Relaxed structures: Im-3 IrAs3(110) on Fm-3m Mg2Sn(110)

2 cells of IrAs3(110) on 3 of Mg2Sn(110), with [001] along [1-1-2]; the film is strained by −2.8% and −2.8% in the plane and +2.2% along its normal. The learned potential PET-MAD placed the film on the substrate, for up to three pairs of terminations. DFT then relaxed up to 6 Å on each side of the interface, with the rest of the substrate held and the rest of the film rigid, and the same atoms of each slab alone.

The interface (96 As, 32 Ir, 60 Mg and 30 Sn atoms), relaxed in r2SCAN+rVV10:
218
Lattice="4.7641 6.7374 0 -9.5282 6.7374 0 0 0 60.48" pbc="T T F"
Sn -2.38 3.37 6.824
Sn -7.144 10.107 6.824
Sn -2.38 10.107 6.824
Mg 0.003 1.825 7.109
Mg -4.761 4.908 7.11
Mg 0.003 4.908 7.11
Mg -4.761 8.563 7.109
Mg 0.003 8.563 7.109
Mg -4.761 11.646 7.11
Sn -0.001 0 9.319
Mg -2.381 1.732 9.292
Mg -2.379 5.004 9.29
Mg 2.385 5.004 9.29
Sn -4.766 6.738 9.319
Sn -0.001 6.738 9.319
Mg -7.146 8.47 9.292
Mg -2.381 8.47 9.292
Mg -2.379 11.741 9.29
Mg 0 1.684 11.715
Sn -2.382 3.369 11.715
Sn 2.382 3.369 11.715
Mg -4.764 5.053 11.715
Mg 0 5.053 11.715
Mg -4.764 8.422 11.715
Mg 0 8.422 11.715
Sn -2.382 10.106 11.715
Mg -4.764 11.79 11.715
Sn 0 0 14.097
Mg -2.382 1.684 14.097
Mg -7.146 5.053 14.097
Mg -2.382 5.053 14.097
Mg 2.382 5.053 14.097
Sn -4.764 6.737 14.097
Sn 0 6.737 14.097
Mg -7.146 8.422 14.097
Mg -2.382 8.422 14.097
Mg 0 1.684 16.479
Sn -2.382 3.369 16.479
Sn 2.382 3.369 16.479
Mg -4.764 5.053 16.479
Mg 0 5.053 16.479
Mg -4.764 8.422 16.479
Mg 0 8.422 16.479
Sn -2.382 10.106 16.479
Mg -4.764 11.79 16.479
Sn 0 0 18.861
Mg -2.382 1.684 18.861
Mg -7.146 5.053 18.861
Mg -2.382 5.053 18.861
Mg 2.382 5.053 18.861
Sn -4.764 6.737 18.861
Sn 0 6.737 18.861
Mg -7.146 8.422 18.861
Mg -2.382 8.422 18.861
Mg 0 1.684 21.243
Sn -2.382 3.369 21.243
Sn 2.382 3.369 21.243
Mg -4.764 5.053 21.243
Mg 0 5.053 21.243
Mg -4.764 8.422 21.243
Mg 0 8.422 21.243
Sn -2.382 10.106 21.243
Mg -4.764 11.79 21.243
Sn 0 0 23.626
Mg -2.382 1.684 23.626
Mg -7.146 5.053 23.626
Mg -2.382 5.053 23.626
Mg 2.382 5.053 23.626
Sn -4.764 6.737 23.626
Sn 0 6.737 23.626
Mg -7.146 8.422 23.626
Mg -2.382 8.422 23.626
Mg 0.03 8.521 25.854
Mg -4.828 11.762 25.929
Mg -0.057 1.669 25.955
Sn -2.448 3.55 25.981
Mg 0.067 4.966 25.977
Sn -7.132 9.963 26.017
Sn -2.336 10.171 26.046
Mg -4.66 8.43 26.094
Mg -4.909 5.463 26.527
Mg -7.055 7.666 28.007
Sn -0.036 6.828 28.147
Mg -2.117 1.988 28.205
Sn 4.557 6.661 28.307
Mg -2.492 5.232 28.531
Mg -0.311 10.059 28.618
Mg -2.986 11.435 28.599
Mg 2.835 4.15 28.664
Sn -2.74 8.208 28.652
Ir -4.823 6.533 29.203
Ir 2.216 6.559 29.619
As -6.111 8.556 30.274
As 0.937 8.512 30.38
As -1.99 3.475 30.51
As -4.399 10.286 30.532
As -5.998 4.884 30.605
As 1.091 4.745 30.753
As -3.706 6.711 31.495
As 3.454 6.736 31.633
As -2.442 8.795 31.649
As -0.043 2.083 31.658
As -7.439 5.857 32.41
Ir -2.48 4.853 32.535
As -0.289 5.842 32.484
Ir -7.276 8.25 32.487
Ir -0.17 8.257 32.541
As -4.664 3.894 32.576
As 2.491 3.893 32.615
Ir -4.851 11.592 32.571
As -5.153 7.71 33.455
As 1.987 7.732 33.491
As -1.383 2.978 33.566
As -3.776 9.695 33.571
As -6.059 4.848 34.324
As 1.098 4.835 34.358
As -2.73 6 34.679
As -8.399 8.066 34.672
As -1.269 8.061 34.698
As -5.102 12.745 34.7
Ir -0.134 3.182 35.605
Ir -4.901 6.549 35.607
Ir 2.245 6.549 35.607
Ir -2.516 9.919 35.605
As -1.39 5.043 36.513
As -7.07 7.111 36.514
As 0.076 7.111 36.514
As -3.772 11.78 36.513
As -1.359 1.521 36.853
As -3.741 8.258 36.853
As 1.068 3.373 37.73
As -4.681 5.348 37.731
As 2.465 5.348 37.731
As -1.314 10.111 37.73
As -2.714 2.476 38.632
As -5.096 9.214 38.632
As 0.062 0.514 38.715
Ir -2.516 4.864 38.674
As -2.319 7.251 38.715
Ir -7.28 8.231 38.674
Ir -0.134 8.231 38.674
Ir -4.898 11.601 38.674
As -0.349 4.377 39.616
As -6.1 6.354 39.617
As 1.046 6.354 39.617
As -2.731 11.114 39.616
As -1.292 1.473 40.492
As -3.674 8.211 40.492
As -3.643 4.692 40.834
As -7.491 9.358 40.832
As -0.345 9.358 40.832
As -6.025 11.429 40.834
Ir -0.136 3.181 41.743
Ir -4.898 6.551 41.742
Ir 2.248 6.551 41.742
Ir -2.519 9.918 41.743
As -6.154 8.411 42.65
As 0.992 8.411 42.65
As -2.306 3.742 42.651
As -4.688 10.48 42.651
As -6.123 4.889 42.99
As 1.024 4.889 42.99
As 0.083 1.979 43.868
As -3.696 6.742 43.867
As 3.45 6.742 43.867
As -2.299 8.716 43.868
Ir -2.516 4.862 44.811
As -7.478 5.845 44.768
As -0.332 5.845 44.768
Ir -7.28 8.233 44.81
Ir -0.134 8.233 44.81
Ir -4.898 11.6 44.811
As -4.702 3.882 44.852
As 2.445 3.882 44.852
As -1.336 2.985 45.753
As -5.113 7.745 45.753
As 2.033 7.745 45.753
As -3.718 9.722 45.753
As -6.056 4.842 46.629
As 1.09 4.842 46.629
As -2.727 5.989 46.969
As -8.407 8.06 46.97
As -1.261 8.06 46.97
As -5.109 12.726 46.969
Ir -0.134 3.182 47.878
Ir -4.901 6.549 47.88
Ir 2.245 6.549 47.88
Ir -2.516 9.919 47.878
As -1.387 5.048 48.791
As -7.07 7.105 48.801
As 0.076 7.105 48.801
As -3.769 11.785 48.791
As -1.36 1.52 49.153
As -3.742 8.258 49.153
As -4.666 5.301 49.913
As 2.481 5.301 49.913
As 1.093 3.326 49.981
As -1.289 10.063 49.981
As -2.723 2.523 50.906
Ir -2.559 4.904 50.947
As -5.105 9.261 50.906
Ir -4.941 11.642 50.947
Ir -7.261 8.223 50.984
Ir -0.115 8.223 50.984
As 0.022 0.561 51.072
As -2.36 7.299 51.072
As -0.343 4.436 51.767
As -5.909 6.269 51.808
As 1.237 6.269 51.808
As -2.725 11.173 51.767
As -1.42 1.555 52.849
As -3.802 8.292 52.849
As -3.961 4.902 53.072
As 3.185 4.902 53.072
As -7.374 9.403 53.17
As -0.227 9.403 53.17
Ir -0.049 3.238 53.697
Ir -2.432 9.975 53.697

The strained slab of Im-3 IrAs3(110) alone (96 As and 32 Ir atoms), relaxed in r2SCAN+rVV10:
128
Lattice="4.7641 6.7374 0 -9.5282 6.7374 0 0 0 38.4" pbc="T T F"
Ir -4.852 6.639 7.205
Ir 2.295 6.639 7.205
As -6.16 8.497 7.713
As 0.986 8.497 7.713
As -1.932 3.528 7.885
As -4.314 10.265 7.885
As -5.964 4.79 8.076
As 1.182 4.79 8.077
As -0.068 2.114 9.139
As -2.45 8.851 9.139
As -3.653 6.753 9.15
As 3.493 6.753 9.15
As -7.399 5.816 9.847
As -0.253 5.816 9.847
Ir -7.288 8.245 9.931
Ir -0.142 8.245 9.931
As -4.643 3.888 10.014
As 2.503 3.888 10.014
Ir -2.441 4.83 9.975
Ir -4.824 11.567 9.975
As -1.382 2.973 11.03
As -5.175 7.736 10.953
As 1.971 7.737 10.953
As -3.764 9.711 11.03
As -6.03 4.833 11.783
As 1.116 4.833 11.783
As -2.708 5.993 12.148
As -8.396 8.054 12.135
As -1.25 8.054 12.135
As -5.09 12.73 12.148
Ir -0.123 3.18 13.062
Ir -4.889 6.548 13.063
Ir 2.257 6.548 13.063
Ir -2.505 9.918 13.062
As -1.379 5.041 13.97
As -7.059 7.11 13.971
As 0.087 7.11 13.971
As -3.761 11.779 13.97
As -1.347 1.519 14.31
As -3.729 8.257 14.31
As 1.08 3.372 15.187
As -4.669 5.346 15.188
As 2.477 5.346 15.188
As -1.302 10.109 15.187
As -2.703 2.475 16.088
Ir -2.505 4.863 16.131
Ir -7.269 8.23 16.131
Ir -0.123 8.23 16.131
As -5.085 9.213 16.088
Ir -4.887 11.6 16.131
As 0.074 0.512 16.172
As -2.308 7.25 16.172
As -0.338 4.375 17.073
As -6.089 6.352 17.073
As 1.057 6.352 17.073
As -2.72 11.113 17.073
As -1.281 1.472 17.949
As -3.663 8.21 17.949
As -3.632 4.69 18.291
As -7.479 9.356 18.289
As -0.333 9.356 18.289
As -6.014 11.428 18.291
Ir -0.125 3.179 19.2
Ir -4.887 6.549 19.198
Ir 2.26 6.549 19.198
Ir -2.507 9.917 19.2
As -2.295 3.741 20.107
As -6.143 8.41 20.107
As 1.004 8.41 20.107
As -4.677 10.479 20.107
As -6.111 4.888 20.446
As 1.035 4.888 20.446
As 0.095 1.978 21.324
As -3.684 6.741 21.323
As 3.462 6.741 21.323
As -2.287 8.715 21.324
As -7.467 5.844 22.225
As -0.321 5.844 22.225
As -4.69 3.881 22.309
As 2.456 3.881 22.309
Ir -2.504 4.861 22.268
Ir -7.269 8.232 22.267
Ir -0.122 8.232 22.267
Ir -4.887 11.598 22.268
As -1.325 2.983 23.21
As -5.102 7.744 23.209
As 2.044 7.744 23.209
As -3.707 9.721 23.21
As -6.045 4.841 24.085
As 1.101 4.841 24.085
As -2.715 5.988 24.426
As -8.396 8.059 24.427
As -1.25 8.059 24.427
As -5.097 12.725 24.426
Ir -0.123 3.18 25.335
Ir -4.889 6.548 25.337
Ir 2.257 6.548 25.337
Ir -2.505 9.918 25.335
As -1.376 5.047 26.248
As -3.758 11.784 26.248
As -7.058 7.104 26.258
As 0.088 7.104 26.258
As -1.349 1.519 26.61
As -3.73 8.257 26.61
As 1.104 3.325 27.438
As -4.654 5.299 27.37
As 2.492 5.299 27.37
As -1.278 10.062 27.438
As -2.712 2.522 28.363
Ir -2.547 4.903 28.403
Ir -7.249 8.221 28.441
Ir -0.103 8.221 28.441
As -5.094 9.259 28.363
Ir -4.929 11.641 28.403
As 0.034 0.56 28.528
As -2.348 7.297 28.528
As -0.331 4.434 29.223
As -2.713 11.172 29.223
As -5.898 6.268 29.265
As 1.248 6.268 29.265
As -1.409 1.553 30.305
As -3.791 8.291 30.305
As -3.95 4.901 30.529
As 3.196 4.901 30.529
As -7.362 9.402 30.627
As -0.216 9.402 30.627
Ir -0.038 3.236 31.154
Ir -2.42 9.974 31.154

The interface (96 As, 32 Ir, 60 Mg and 30 Sn atoms), relaxed in r2SCAN+rVV10:
218
Lattice="4.7641 6.7374 0 -9.5282 6.7374 0 0 0 60.48" pbc="T T F"
Sn -2.38 3.37 6.695
Sn -7.144 10.107 6.695
Sn -2.38 10.107 6.695
Mg 0.003 1.825 6.98
Mg -4.761 4.908 6.981
Mg 0.003 4.908 6.981
Mg -4.761 8.563 6.98
Mg 0.003 8.563 6.98
Mg -4.761 11.646 6.981
Sn -0.001 0 9.19
Mg -2.381 1.732 9.163
Mg -2.379 5.004 9.161
Mg 2.385 5.004 9.161
Sn -4.766 6.738 9.19
Sn -0.001 6.738 9.19
Mg -7.146 8.47 9.163
Mg -2.381 8.47 9.163
Mg -2.379 11.741 9.161
Mg 0 1.684 11.586
Sn -2.382 3.369 11.586
Sn 2.382 3.369 11.586
Mg -4.764 5.053 11.586
Mg 0 5.053 11.586
Mg -4.764 8.422 11.586
Mg 0 8.422 11.586
Sn -2.382 10.106 11.586
Mg -4.764 11.79 11.586
Sn 0 0 13.968
Mg -2.382 1.684 13.968
Mg -7.146 5.053 13.968
Mg -2.382 5.053 13.968
Mg 2.382 5.053 13.968
Sn -4.764 6.737 13.968
Sn 0 6.737 13.968
Mg -7.146 8.422 13.968
Mg -2.382 8.422 13.968
Mg 0 1.684 16.35
Sn -2.382 3.369 16.35
Sn 2.382 3.369 16.35
Mg -4.764 5.053 16.35
Mg 0 5.053 16.35
Mg -4.764 8.422 16.35
Mg 0 8.422 16.35
Sn -2.382 10.106 16.35
Mg -4.764 11.79 16.35
Sn 0 0 18.732
Mg -2.382 1.684 18.732
Mg -7.146 5.053 18.732
Mg -2.382 5.053 18.732
Mg 2.382 5.053 18.732
Sn -4.764 6.737 18.732
Sn 0 6.737 18.732
Mg -7.146 8.422 18.732
Mg -2.382 8.422 18.732
Mg 0 1.684 21.114
Sn -2.382 3.369 21.114
Sn 2.382 3.369 21.114
Mg -4.764 5.053 21.114
Mg 0 5.053 21.114
Mg -4.764 8.422 21.114
Mg 0 8.422 21.114
Sn -2.382 10.106 21.114
Mg -4.764 11.79 21.114
Sn 0 0 23.497
Mg -2.382 1.684 23.497
Mg -7.146 5.053 23.497
Mg -2.382 5.053 23.497
Mg 2.382 5.053 23.497
Sn -4.764 6.737 23.497
Sn 0 6.737 23.497
Mg -7.146 8.422 23.497
Mg -2.382 8.422 23.497
Sn 2.19 3.237 25.688
Mg -0.14 5.003 25.76
Mg -0.012 8.529 25.757
Mg -4.747 11.709 25.806
Mg -0.277 1.52 25.897
Sn -2.429 3.398 25.938
Mg -4.819 8.443 25.963
Sn -2.411 10.03 25.965
Mg -4.772 4.974 26.658
Mg 2.395 4.951 27.694
Mg -7.702 8.45 28.089
Sn -0.007 6.825 28.179
Sn 4.581 6.499 28.315
Mg -2.574 11.724 28.311
Mg -2.107 1.75 28.643
Mg -2.347 4.872 28.628
Sn -5.029 7.671 28.855
Mg -2.234 8.556 29.12
As 0.319 9.511 29.274
Ir -4.843 5.206 29.49
Ir 2.055 5.991 29.929
As 1.707 3.482 29.998
As -0.198 5.652 30.636
As -0.826 3.214 30.655
As -3.401 10.341 30.683
As -6.707 5.359 30.943
As 1.234 8.377 31.282
As -6.24 8.773 31.326
As -3.628 5.307 31.627
As -2.294 7.497 31.693
As 0.155 0.777 31.758
As 3.495 5.519 31.79
Ir -2.384 3.442 32.645
Ir -4.864 10.288 32.636
Ir -7.204 6.926 32.675
Ir -0.172 6.908 32.7
As -5.009 6.319 33.528
As -3.613 8.393 33.542
As -1.215 1.591 33.606
As 2.044 6.321 33.591
As -1.293 5.177 33.923
As -3.632 11.948 33.921
As -3.672 3.332 34.739
As -7.449 8.116 34.783
As -0.308 8.109 34.793
As -6.057 10.077 34.772
Ir -0.095 1.842 35.72
As 0.104 4.229 35.678
Ir -4.857 5.212 35.72
Ir 2.289 5.212 35.72
Ir -2.477 8.58 35.72
As -2.279 10.966 35.678
As -2.672 6.193 35.761
As -5.054 12.93 35.761
As -2.259 2.329 36.663
As -6.039 7.092 36.662
As 1.107 7.092 36.662
As -4.641 9.066 36.663
As -1.316 5.235 37.538
As -3.698 11.973 37.538
As 1.037 2.019 37.878
As -4.644 4.091 37.88
As 2.502 4.091 37.88
As -1.344 8.757 37.878
Ir -2.473 3.528 38.788
Ir -7.238 6.894 38.789
Ir -0.092 6.894 38.789
Ir -4.856 10.265 38.788
As -0.3 2.964 39.696
As -5.985 5.036 39.697
As 1.161 5.036 39.697
As -2.682 9.701 39.696
As -6.013 8.557 40.036
As 1.133 8.557 40.036
As -2.694 4.725 40.913
As -8.444 6.701 40.914
As -1.298 6.701 40.914
As -5.076 11.463 40.913
As -4.66 7.598 41.814
As 2.486 7.598 41.814
Ir -0.093 1.843 41.857
Ir -4.859 5.211 41.857
Ir 2.287 5.211 41.857
Ir -2.475 8.58 41.857
As -7.436 9.561 41.898
As -0.29 9.561 41.898
As -1.275 3.723 42.799
As -7.023 5.698 42.799
As 0.124 5.698 42.799
As -3.657 10.461 42.799
As -6.08 8.604 43.675
As 1.066 8.604 43.675
As 0.12 0.723 44.017
As -3.727 5.388 44.015
As 3.42 5.388 44.015
As -2.262 7.46 44.017
Ir -2.474 3.525 44.926
Ir -7.237 6.897 44.925
Ir -0.091 6.897 44.925
Ir -4.856 10.262 44.926
As -1.221 1.667 45.833
As -5.064 6.333 45.833
As 2.082 6.333 45.833
As -3.603 8.404 45.833
As -1.249 5.188 46.172
As -3.631 11.926 46.172
As -7.458 8.094 47.049
As -0.312 8.094 47.049
As -3.68 3.332 47.05
As -6.062 10.069 47.05
Ir -0.095 1.842 47.994
As 0.104 4.229 47.951
Ir -4.857 5.212 47.993
Ir 2.289 5.212 47.993
As -2.672 6.193 48.035
Ir -2.477 8.58 47.994
As -2.279 10.966 47.951
As -5.054 12.93 48.035
As -2.256 2.339 48.931
As -6.021 7.099 48.92
As 1.125 7.099 48.92
As -4.638 9.077 48.931
As -1.309 5.24 49.799
As -3.691 11.977 49.799
As 1.042 2.002 50.148
As -4.688 4.068 50.138
As 2.458 4.068 50.138
As -1.34 8.739 50.148
Ir -2.508 3.559 51.038
Ir -7.196 6.879 51.035
Ir -0.05 6.879 51.035
Ir -4.89 10.296 51.038
As -0.315 3.071 51.93
As -2.697 9.808 51.93
As -5.89 5.021 52.02
As 1.256 5.021 52.02
As -5.751 8.391 52.248
As 1.396 8.391 52.248
As -8.563 6.644 53.026
As -1.417 6.644 53.026
As -3.067 4.954 53.096
As -5.45 11.691 53.096
Ir -0.005 1.825 53.875
As -4.381 7.366 53.911
As 2.765 7.366 53.911
Ir -2.388 8.562 53.875
